Relaxed structures: P63/mmc LaSeF(10-10) on Pnma Sb2Se3(100)

4 cells of LaSeF(10-10) on 3 of Sb2Se3(100), with [2-423] along [001]; the film is strained by +2.5% and −1.4% in the plane and +0.1% along its normal. The learned potential PET-MAD placed the film on the substrate, for up to three pairs of terminations. DFT then relaxed up to 6 Å on each side of the interface, with the rest of the substrate held and the rest of the film rigid, and the same atoms of each slab alone.

The strained slab of P63/mmc LaSeF(10-10) alone (40 F, 40 La and 40 Se atoms), relaxed in r2SCAN+rVV10:
120
Lattice="0 11.6356 0 -11.9745 0 0 0 0 33.6" pbc="T T F"
F -8.438 2.425 7.158
F -11.431 5.333 7.159
F -2.455 8.246 7.159
F -5.443 11.15 7.158
La -6.942 0.97 8.38
La -9.937 3.878 8.38
La -0.957 6.788 8.38
La -3.95 9.698 8.381
Se -9.939 0.934 9.504
Se -3.947 1.011 9.503
Se -0.958 3.843 9.504
Se -6.94 3.92 9.503
Se -9.934 6.829 9.503
Se -3.952 6.752 9.503
Se -6.945 9.661 9.504
Se -0.954 9.738 9.503
F -6.943 0.973 10.728
La -0.958 0.972 10.728
F -9.937 3.882 10.728
La -3.951 3.881 10.728
La -6.944 6.79 10.728
F -0.956 6.791 10.728
La -9.938 9.699 10.728
F -3.949 9.7 10.73
La -8.441 2.427 11.945
F -2.453 2.428 11.947
La -11.434 5.337 11.945
F -5.447 5.337 11.947
F -8.44 8.246 11.947
La -2.453 8.245 11.946
F -11.434 11.155 11.947
La -5.447 11.154 11.946
Se -11.437 2.424 13.148
Se -5.442 2.433 13.149
Se -8.436 5.342 13.149
Se -2.456 5.333 13.148
Se -5.45 8.242 13.148
Se -11.43 8.251 13.149
Se -8.444 11.151 13.148
Se -2.449 11.16 13.149
F -8.443 2.426 14.371
La -2.45 2.431 14.369
F -11.436 5.335 14.371
La -5.444 5.34 14.369
La -8.438 8.249 14.369
F -2.455 8.244 14.371
La -11.431 11.158 14.369
F -5.449 11.153 14.371
La -6.941 0.977 15.587
F -0.957 0.972 15.585
La -9.935 3.886 15.587
F -3.951 3.881 15.585
F -6.945 6.79 15.585
La -0.954 6.795 15.587
F -9.938 9.699 15.585
La -3.948 9.704 15.587
Se -9.935 0.978 16.801
Se -3.949 0.978 16.799
Se -6.943 3.887 16.799
Se -0.955 3.886 16.801
Se -9.937 6.796 16.799
Se -3.948 6.795 16.801
Se -6.942 9.704 16.801
Se -0.956 9.705 16.799
F -6.946 0.972 18.016
La -0.954 0.977 18.013
F -9.939 3.881 18.016
La -3.947 3.886 18.013
La -6.941 6.794 18.013
F -0.959 6.79 18.016
La -9.934 9.703 18.013
F -3.952 9.698 18.016
La -8.438 2.432 19.232
F -2.454 2.427 19.229
La -11.432 5.341 19.232
F -5.448 5.336 19.229
F -8.441 8.245 19.229
La -2.451 8.249 19.232
F -11.435 11.154 19.229
La -5.445 11.158 19.232
Se -11.434 2.433 20.442
Se -5.458 2.423 20.441
Se -8.452 5.332 20.441
Se -2.453 5.342 20.442
Se -11.445 8.241 20.441
Se -5.447 8.251 20.442
Se -2.465 11.15 20.441
Se -8.441 11.16 20.442
F -8.444 2.426 21.649
F -11.437 5.335 21.649
F -2.457 8.244 21.649
F -5.45 11.153 21.649
La -2.451 2.429 21.656
La -5.445 5.337 21.656
La -8.438 8.246 21.656
La -11.432 11.155 21.656
La -6.949 0.974 22.895
F -0.959 0.968 22.864
La -9.943 3.883 22.895
F -3.953 3.876 22.864
F -6.946 6.785 22.864
La -0.962 6.792 22.895
F -9.94 9.694 22.864
La -3.956 9.701 22.895
Se -3.951 0.936 24.069
Se -9.946 1.004 24.072
Se -6.944 3.845 24.069
Se -0.965 3.913 24.072
Se -9.938 6.754 24.069
Se -3.959 6.821 24.072
Se -6.952 9.73 24.072
Se -0.957 9.663 24.069
La -0.953 0.964 25.224
La -3.946 3.873 25.224
La -6.94 6.782 25.224
La -9.933 9.691 25.224
F -2.45 2.418 26.441
F -5.443 5.327 26.441
F -8.437 8.236 26.441
F -11.431 11.145 26.441
